Relaxed point defects in HgI2 (Ibam)

Each is one defect in a periodic cell, named by the atoms that it adds and removes. Nearby atoms may have rearranged, and its site needn't be the most stable one. Unless it was free, the lattice is the bulk crystal's, which may come from another functional.

Li in place of one Hg atom (Hg15I32Li, charge +1), relaxed in r2SCAN+rVV10:
48
Lattice="9.4269 0 -7.3367 -9.4269 0 -7.3367 0 13.8005 0" pbc="T T T"
Li 0.009 0.014 -12.843
Hg -2.338 6.918 -12.827
Hg 2.335 6.883 -12.824
I -1.289 1.791 -11.06
I 1.282 12.008 -11.063
I 3.36 1.691 -11.006
I 1.037 5.106 -11.003
I -3.666 5.167 -11.008
I 3.664 8.635 -11.008
I -1.037 8.692 -11.004
I -3.365 12.108 -11.01
Hg -0.016 13.79 -9.337
Hg -4.718 0.024 -9.173
Hg -2.334 6.912 -9.187
Hg 2.338 6.887 -9.187
Hg 4.727 13.772 -9.171
I 1.248 1.731 -7.389
I 6.014 1.764 -7.381
I -6.018 12.038 -7.384
I -1.255 12.059 -7.378
I -8.158 1.837 -7.309
I -3.438 1.774 -7.322
I -5.772 5.147 -7.327
I -1.065 5.14 -7.341
I 8.358 5.149 -7.329
I 3.647 5.153 -7.332
I -3.644 8.646 -7.332
I -8.358 8.653 -7.327
I 1.066 8.658 -7.341
I 5.771 8.658 -7.328
I 3.437 12.025 -7.323
I 8.168 11.985 -7.298
Hg 4.716 0.018 -5.536
Hg -2.343 6.885 -5.485
Hg 2.347 6.913 -5.485
Hg -4.727 13.786 -5.536
Hg 0.008 13.799 -5.516
I 3.432 1.768 -3.698
I -3.651 5.117 -3.661
I 1.071 5.129 -3.666
I -1.069 8.67 -3.668
I 3.65 8.684 -3.66
I -3.427 12.034 -3.701
I -1.255 1.719 -3.629
I 1.25 12.086 -3.62
Hg -2.355 6.9 -1.836
Hg 2.351 6.903 -1.837
Hg -0.005 0.012 -1.64
